Relaxed structures: Fm-3m LiCl(100) on P63/mmc InSe(0001)

10 cells of LiCl(100) on 9 of InSe(0001), with [01-1] along [1-100]; the film is strained by +0.8% and −3.0% in the plane and +0.9% along its normal. The learned potential PET-MAD placed the film on the substrate, for up to three pairs of terminations. DFT then relaxed up to 6 Å on each side of the interface, with the rest of the substrate held and the rest of the film rigid, and the same atoms of each slab alone.

The interface (80 Cl, 54 In, 80 Li and 54 Se atoms), relaxed in r2SCAN+rVV10:
268
Lattice="0 6.9726 0 -18.1153 -3.4863 0 0 0 57.6" pbc="T T F"
Se -18.109 -1.156 7.128
Se -14.083 -1.156 7.128
Se -10.058 -1.156 7.128
Se -6.032 -1.156 7.128
Se -16.096 2.33 7.128
Se -12.07 2.33 7.128
Se -8.045 2.33 7.128
Se -4.019 2.33 7.128
Se -2.006 5.816 7.128
In -16.097 -2.317 8.398
In -12.071 -2.317 8.398
In -18.11 1.17 8.398
In -14.084 1.17 8.398
In -10.058 1.17 8.398
In -6.033 1.17 8.398
In -2.007 1.17 8.398
In -8.045 4.656 8.398
In -4.02 4.656 8.398
In -16.102 -2.324 11.196
In -12.077 -2.324 11.196
In -14.09 1.162 11.196
In -10.064 1.162 11.196
In -6.038 1.162 11.196
In -2.013 1.162 11.196
In -8.051 4.648 11.196
In -4.026 4.648 11.196
In 0 4.648 11.196
Se -14.09 -1.162 12.463
Se -10.064 -1.162 12.463
Se -6.038 -1.162 12.463
Se -16.102 2.324 12.463
Se -12.077 2.324 12.463
Se -8.051 2.324 12.463
Se -4.026 2.324 12.463
Se 0 2.324 12.463
Se -2.013 5.811 12.463
Se -16.102 -2.324 15.592
Se -12.077 -2.324 15.592
Se -14.09 1.162 15.592
Se -10.064 1.162 15.592
Se -6.038 1.162 15.592
Se -2.013 1.162 15.592
Se -8.051 4.648 15.592
Se -4.026 4.648 15.592
Se 0 4.648 15.592
In -14.09 -1.162 16.86
In -10.064 -1.162 16.86
In -6.038 -1.162 16.86
In -16.102 2.324 16.86
In -12.077 2.324 16.86
In -8.051 2.324 16.86
In -4.026 2.324 16.86
In 0 2.324 16.86
In -2.013 5.811 16.86
In -14.09 -1.162 19.651
In -10.064 -1.162 19.651
In -6.038 -1.162 19.651
In -16.102 2.324 19.651
In -12.077 2.324 19.651
In -8.051 2.324 19.651
In -4.026 2.324 19.651
In 0 2.324 19.651
In -2.013 5.811 19.651
Se -16.102 -2.324 20.919
Se -12.077 -2.324 20.919
Se -14.09 1.162 20.919
Se -10.064 1.162 20.919
Se -6.038 1.162 20.919
Se -2.013 1.162 20.919
Se -8.051 4.648 20.919
Se -4.026 4.648 20.919
Se 0 4.648 20.919
Se -14.09 -1.162 24.048
Se -10.064 -1.162 24.048
Se -6.038 -1.162 24.048
Se -16.102 2.324 24.048
Se -12.077 2.324 24.048
Se -8.051 2.324 24.048
Se -4.026 2.324 24.048
Se 0 2.324 24.048
Se -2.013 5.811 24.048
In -16.107 -2.324 25.313
In -18.112 1.163 25.316
In -14.088 1.166 25.318
In -10.064 1.168 25.318
In -6.041 1.166 25.32
In -2.017 1.164 25.316
In -12.079 4.647 25.31
In -8.05 4.646 25.311
In -4.022 4.648 25.312
In -16.118 -2.351 28.107
In -18.105 1.143 28.11
In -6.05 1.149 28.115
In -2.032 1.143 28.11
In -14.085 1.151 28.115
In -10.067 1.155 28.114
In -12.089 4.616 28.104
In -8.048 4.613 28.105
In -4.016 4.62 28.105
Se -14.108 -1.178 29.349
Se -10.068 -1.18 29.337
Se -6.028 5.791 29.35
Se -16.091 2.311 29.384
Se -12.074 2.308 29.395
Se -8.06 2.306 29.396
Se -4.045 2.311 29.385
Se -0.024 2.308 29.363
Se -1.999 5.794 29.363
Cl -17.32 -2.899 32.486
Cl -17.324 0.591 32.483
Cl -13.703 0.595 32.48
Cl -10.076 0.595 32.478
Cl -6.449 0.597 32.48
Cl -2.828 0.588 32.484
Cl -13.698 4.069 32.488
Cl -10.076 4.07 32.481
Cl -6.452 4.072 32.489
Cl -2.83 4.071 32.487
Li -15.527 2.337 32.625
Li -11.891 2.335 32.605
Li -8.261 2.337 32.605
Li -4.623 2.334 32.626
Li -0.995 2.335 32.645
Li -1.039 5.817 32.643
Li -15.497 -1.151 32.66
Li -11.886 -1.15 32.667
Li -8.266 -1.15 32.667
Li -4.658 5.821 32.659
Li -17.329 -2.892 35.026
Li -17.321 0.601 35.026
Li -13.702 0.602 35.024
Li -10.081 0.602 35.021
Li -6.455 0.604 35.025
Li -2.835 0.595 35.022
Li -13.702 4.073 35.024
Li -10.079 4.07 35.021
Li -6.459 4.074 35.029
Li -2.833 4.076 35.027
Cl -15.509 -1.152 35.081
Cl -11.886 -1.151 35.081
Cl -8.265 -1.15 35.08
Cl -15.512 2.333 35.078
Cl -11.888 2.333 35.074
Cl -8.263 2.335 35.074
Cl -4.64 2.334 35.078
Cl -1.015 2.334 35.08
Cl -4.643 5.821 35.081
Cl -1.02 5.82 35.08
Cl -17.323 -2.893 37.621
Li -15.511 -1.15 37.621
Li -11.888 -1.15 37.621
Li -8.265 -1.15 37.621
Cl -17.323 0.593 37.621
Cl -13.7 0.593 37.621
Cl -10.076 0.593 37.621
Cl -6.453 0.593 37.621
Cl -2.83 0.593 37.621
Li -15.511 2.336 37.621
Li -11.888 2.336 37.621
Li -8.265 2.336 37.621
Li -4.642 2.336 37.621
Li -1.019 2.336 37.621
Cl -13.7 4.079 37.621
Cl -10.076 4.079 37.621
Cl -6.453 4.079 37.621
Cl -2.83 4.079 37.621
Li -4.642 5.822 37.621
Li -1.019 5.822 37.621
Li -17.323 -2.893 40.185
Cl -15.511 -1.15 40.185
Cl -11.888 -1.15 40.185
Cl -8.265 -1.15 40.185
Li -17.323 0.593 40.185
Li -13.7 0.593 40.185
Li -10.076 0.593 40.185
Li -6.453 0.593 40.185
Li -2.83 0.593 40.185
Cl -15.511 2.336 40.185
Cl -11.888 2.336 40.185
Cl -8.265 2.336 40.185
Cl -4.642 2.336 40.185
Cl -1.019 2.336 40.185
Li -13.7 4.079 40.185
Li -10.076 4.079 40.185
Li -6.453 4.079 40.185
Li -2.83 4.079 40.185
Cl -4.642 5.822 40.185
Cl -1.019 5.822 40.185
Cl -17.323 -2.893 42.75
Li -15.511 -1.15 42.75
Li -11.888 -1.15 42.75
Li -8.265 -1.15 42.75
Cl -17.323 0.593 42.75
Cl -13.7 0.593 42.75
Cl -10.076 0.593 42.75
Cl -6.453 0.593 42.75
Cl -2.83 0.593 42.75
Li -15.511 2.336 42.75
Li -11.888 2.336 42.75
Li -8.265 2.336 42.75
Li -4.642 2.336 42.75
Li -1.019 2.336 42.75
Cl -13.7 4.079 42.75
Cl -10.076 4.079 42.75
Cl -6.453 4.079 42.75
Cl -2.83 4.079 42.75
Li -4.642 5.822 42.75
Li -1.019 5.822 42.75
Li -17.323 -2.893 45.315
Cl -15.511 -1.15 45.315
Cl -11.888 -1.15 45.315
Cl -8.265 -1.15 45.315
Li -17.323 0.593 45.315
Li -13.7 0.593 45.315
Li -10.076 0.593 45.315
Li -6.453 0.593 45.315
Li -2.83 0.593 45.315
Cl -15.511 2.336 45.315
Cl -11.888 2.336 45.315
Cl -8.265 2.336 45.315
Cl -4.642 2.336 45.315
Cl -1.019 2.336 45.315
Li -13.7 4.079 45.315
Li -10.076 4.079 45.315
Li -6.453 4.079 45.315
Li -2.83 4.079 45.315
Cl -4.642 5.822 45.315
Cl -1.019 5.822 45.315
Cl -17.323 -2.895 47.851
Li -15.504 -1.145 47.918
Li -11.881 -1.145 47.918
Li -8.258 -1.145 47.918
Cl -17.323 0.591 47.851
Cl -13.7 0.591 47.851
Cl -10.077 0.591 47.851
Cl -6.453 0.591 47.851
Cl -2.83 0.591 47.851
Li -15.504 2.341 47.918
Li -11.881 2.341 47.918
Li -8.258 2.341 47.918
Li -4.634 2.341 47.918
Li -1.011 2.341 47.918
Cl -13.7 4.077 47.851
Cl -10.077 4.077 47.851
Cl -6.453 4.077 47.851
Cl -2.83 4.077 47.851
Li -4.634 5.828 47.918
Li -1.011 5.828 47.918
Li -17.32 -2.892 50.293
Li -17.32 0.594 50.293
Li -13.697 0.594 50.293
Li -10.074 0.594 50.293
Li -6.451 0.594 50.293
Li -2.828 0.594 50.293
Li -13.697 4.081 50.293
Li -10.074 4.081 50.293
Li -6.451 4.081 50.293
Li -2.828 4.081 50.293
Cl -15.508 -1.153 50.472
Cl -11.885 -1.153 50.472
Cl -8.262 -1.153 50.472
Cl -15.508 2.333 50.472
Cl -11.885 2.333 50.472
Cl -8.262 2.333 50.472
Cl -4.639 2.333 50.472
Cl -1.016 2.333 50.472
Cl -4.639 5.819 50.472
Cl -1.016 5.819 50.472

The strained slab of Fm-3m LiCl(100) alone (80 Cl and 80 Li atoms), relaxed in r2SCAN+rVV10:
160
Lattice="0 6.9726 0 -18.1153 -3.4863 0 0 0 32" pbc="T T F"
Cl -17.324 -2.895 6.994
Cl -17.318 0.592 6.994
Cl -13.7 0.585 6.995
Cl -10.077 0.59 6.995
Cl -6.457 0.591 6.994
Cl -2.834 0.589 6.995
Cl -13.696 4.073 6.996
Cl -10.072 4.077 6.997
Cl -6.447 4.074 6.996
Cl -2.826 4.077 6.995
Li -11.889 -1.151 7.186
Li -15.509 -1.143 7.183
Li -8.266 -1.147 7.182
Li -15.51 2.338 7.181
Li -11.886 2.336 7.183
Li -8.263 2.341 7.183
Li -4.635 2.335 7.182
Li -1.019 2.339 7.182
Li -4.645 5.824 7.184
Li -1.02 5.825 7.184
Li -17.326 -2.892 9.535
Li -17.323 0.593 9.536
Li -13.7 0.595 9.54
Li -10.073 0.596 9.538
Li -6.463 0.601 9.536
Li -2.835 0.594 9.537
Li -13.701 4.08 9.537
Li -10.075 4.081 9.541
Li -6.452 4.079 9.535
Li -2.833 4.078 9.54
Cl -15.511 -1.151 9.617
Cl -11.889 -1.154 9.618
Cl -8.267 -1.15 9.617
Cl -15.51 2.337 9.618
Cl -11.885 2.333 9.617
Cl -8.259 2.335 9.616
Cl -4.64 2.335 9.616
Cl -1.018 2.334 9.615
Cl -4.644 5.822 9.617
Cl -1.018 5.82 9.617
Cl -17.323 -2.893 12.156
Li -15.511 -1.15 12.156
Li -11.888 -1.15 12.156
Li -8.265 -1.15 12.156
Cl -17.323 0.593 12.156
Cl -13.7 0.593 12.156
Cl -10.076 0.593 12.156
Cl -6.453 0.593 12.156
Cl -2.83 0.593 12.156
Li -15.511 2.336 12.156
Li -11.888 2.336 12.156
Li -8.265 2.336 12.156
Li -4.642 2.336 12.156
Li -1.019 2.336 12.156
Cl -13.7 4.079 12.156
Cl -10.076 4.079 12.156
Cl -6.453 4.079 12.156
Cl -2.83 4.079 12.156
Li -4.642 5.822 12.156
Li -1.019 5.822 12.156
Li -17.323 -2.893 14.72
Cl -15.511 -1.15 14.72
Cl -11.888 -1.15 14.72
Cl -8.265 -1.15 14.72
Li -17.323 0.593 14.72
Li -13.7 0.593 14.72
Li -10.076 0.593 14.72
Li -6.453 0.593 14.72
Li -2.83 0.593 14.72
Cl -15.511 2.336 14.72
Cl -11.888 2.336 14.72
Cl -8.265 2.336 14.72
Cl -4.642 2.336 14.72
Cl -1.019 2.336 14.72
Li -13.7 4.079 14.72
Li -10.076 4.079 14.72
Li -6.453 4.079 14.72
Li -2.83 4.079 14.72
Cl -4.642 5.822 14.72
Cl -1.019 5.822 14.72
Cl -17.323 -2.893 17.285
Li -15.511 -1.15 17.285
Li -11.888 -1.15 17.285
Li -8.265 -1.15 17.285
Cl -17.323 0.593 17.285
Cl -13.7 0.593 17.285
Cl -10.076 0.593 17.285
Cl -6.453 0.593 17.285
Cl -2.83 0.593 17.285
Li -15.511 2.336 17.285
Li -11.888 2.336 17.285
Li -8.265 2.336 17.285
Li -4.642 2.336 17.285
Li -1.019 2.336 17.285
Cl -13.7 4.079 17.285
Cl -10.076 4.079 17.285
Cl -6.453 4.079 17.285
Cl -2.83 4.079 17.285
Li -4.642 5.822 17.285
Li -1.019 5.822 17.285
Li -17.323 -2.893 19.849
Cl -15.511 -1.15 19.849
Cl -11.888 -1.15 19.849
Cl -8.265 -1.15 19.849
Li -17.323 0.593 19.849
Li -13.7 0.593 19.849
Li -10.076 0.593 19.849
Li -6.453 0.593 19.849
Li -2.83 0.593 19.849
Cl -15.511 2.336 19.849
Cl -11.888 2.336 19.849
Cl -8.265 2.336 19.849
Cl -4.642 2.336 19.849
Cl -1.019 2.336 19.849
Li -13.7 4.079 19.849
Li -10.076 4.079 19.849
Li -6.453 4.079 19.849
Li -2.83 4.079 19.849
Cl -4.642 5.822 19.849
Cl -1.019 5.822 19.849
Cl -17.323 -2.895 22.385
Cl -17.323 0.591 22.385
Cl -13.7 0.591 22.385
Cl -10.077 0.591 22.385
Cl -6.453 0.591 22.385
Cl -2.83 0.591 22.385
Cl -13.7 4.077 22.385
Cl -10.077 4.077 22.385
Cl -6.453 4.077 22.385
Cl -2.83 4.077 22.385
Li -15.504 -1.145 22.452
Li -11.881 -1.145 22.452
Li -8.258 -1.145 22.452
Li -15.504 2.341 22.452
Li -11.881 2.341 22.452
Li -8.258 2.341 22.452
Li -4.634 2.341 22.452
Li -1.011 2.341 22.452
Li -4.634 5.828 22.452
Li -1.011 5.828 22.452
Li -17.32 -2.892 24.828
Li -17.32 0.594 24.828
Li -13.697 0.594 24.828
Li -10.074 0.594 24.828
Li -6.451 0.594 24.828
Li -2.828 0.594 24.828
Li -13.697 4.081 24.828
Li -10.074 4.081 24.828
Li -6.451 4.081 24.828
Li -2.828 4.081 24.828
Cl -15.508 -1.153 25.006
Cl -11.885 -1.153 25.006
Cl -8.262 -1.153 25.006
Cl -15.508 2.333 25.006
Cl -11.885 2.333 25.006
Cl -8.262 2.333 25.006
Cl -4.639 2.333 25.006
Cl -1.016 2.333 25.006
Cl -4.639 5.819 25.006
Cl -1.016 5.819 25.006
